Relaxed surfaces of PdPb2 (I4/mcm)

Miller indices refer to the conventional cell with roughly a = 6.9 Å, c = 5.8 Å. A slab's termination, or an adsorbate's site, needn't be the most stable one. Unless it was free, the lattice is the bulk crystal's, which may come from another functional.

A (110) slab with H added as an adsorbate (1 H, 16 Pb and 8 Pd atoms), relaxed in RPBE with the first 14 atoms held:
25
Lattice="5.8521 0 0 -0.3477 10.329 0 0 0 24.4552" pbc="T T F"
Pb 0.714 0.377 6.238
Pb 3.588 2.205 6.238
Pb 0.624 3.895 7.445
Pb 3.331 9.016 7.445
Pd 5.077 1.291 8.587
Pd 3.537 3.947 8.568
Pd 0.417 8.964 8.568
Pd 1.977 6.456 8.697
Pb 2.151 1.291 9.283
Pb 4.903 6.456 9.315
Pb 5.074 3.072 10.978
Pb 1.974 4.681 10.978
Pb 1.98 8.23 10.978
Pb 4.733 9.839 10.978
Pb 4.81 6.485 12.63
Pb 2.22 1.273 12.714
Pd 5.191 1.296 13.372
Pd 3.557 3.949 13.355
Pd 1.882 6.423 13.356
Pd 0.44 8.988 13.519
H 1.03 7.595 14.353
Pb 0.679 3.918 14.527
Pb 3.468 9.167 14.65
Pb 3.679 2.285 15.724
Pb 0.827 0.511 15.807

A (110) slab with CO added as an adsorbate (1 C, 1 O, 16 Pb and 8 Pd atoms), relaxed in RPBE with the first 14 atoms held:
26
Lattice="5.8521 0 0 -0.3477 10.329 0 0 0 24.4552" pbc="T T F"
Pb 0.714 0.377 6.238
Pb 3.588 2.205 6.238
Pb 0.624 3.895 7.445
Pb 3.331 9.016 7.445
Pd 5.077 1.291 8.587
Pd 3.537 3.947 8.568
Pd 0.417 8.964 8.568
Pd 1.977 6.456 8.697
Pb 2.151 1.291 9.283
Pb 4.903 6.456 9.315
Pb 5.074 3.072 10.978
Pb 1.974 4.681 10.978
Pb 1.98 8.23 10.978
Pb 4.733 9.839 10.978
Pb 4.895 6.46 12.614
Pb 2.157 1.286 12.665
Pd 5.078 1.286 13.341
Pd 3.553 3.912 13.331
Pd 0.408 9.006 13.336
Pd 1.959 6.463 13.595
Pb 0.553 3.74 14.495
Pb 3.418 9.158 14.517
C 1.94 6.463 15.536
Pb 0.754 0.365 15.728
Pb 3.556 2.223 15.726
O 1.914 6.466 16.697

A (110) slab with CO added as an adsorbate (1 C, 1 O, 16 Pb and 8 Pd atoms), relaxed in RPBE with the first 14 atoms held:
26
Lattice="5.8521 0 0 -0.3477 10.329 0 0 0 24.4552" pbc="T T F"
Pb 0.714 0.377 6.238
Pb 3.588 2.205 6.238
Pb 0.624 3.895 7.445
Pb 3.331 9.016 7.445
Pd 5.077 1.291 8.587
Pd 3.537 3.947 8.568
Pd 0.417 8.964 8.568
Pd 1.977 6.456 8.697
Pb 2.151 1.291 9.283
Pb 4.903 6.456 9.315
Pb 5.074 3.072 10.978
Pb 1.974 4.681 10.978
Pb 1.98 8.23 10.978
Pb 4.733 9.839 10.978
Pb 4.747 6.528 12.614
Pb 2.301 1.225 12.757
Pd 3.576 3.96 13.333
Pd 5.287 1.262 13.382
Pd 1.849 6.437 13.432
Pd 0.562 8.935 13.829
Pb 0.73 3.878 14.468
Pb 3.626 9.346 14.823
C 1.064 7.382 15.064
Pb 3.78 2.426 15.752
Pb 0.932 0.699 15.925
O 0.902 7.111 16.205

A (110) slab (16 Pb and 8 Pd atoms), relaxed in RPBE with the first 14 atoms held:
24
Lattice="5.8521 0 0 -0.3477 10.329 0 0 0 24.4552" pbc="T T F"
Pb 0.714 0.377 6.238
Pb 3.588 2.205 6.238
Pb 0.624 3.895 7.445
Pb 3.331 9.016 7.445
Pd 5.077 1.291 8.587
Pd 3.537 3.947 8.568
Pd 0.417 8.964 8.568
Pd 1.977 6.456 8.697
Pb 2.151 1.291 9.283
Pb 4.903 6.456 9.315
Pb 5.074 3.072 10.978
Pb 1.974 4.681 10.978
Pb 1.98 8.23 10.978
Pb 4.733 9.839 10.978
Pb 2.166 1.296 12.695
Pb 4.913 6.465 12.667
Pd 1.993 6.469 13.252
Pd 5.091 1.302 13.36
Pd 3.558 3.955 13.382
Pd 0.428 8.97 13.389
Pb 0.64 3.907 14.505
Pb 3.355 9.025 14.512
Pb 0.727 0.392 15.716
Pb 3.605 2.209 15.721
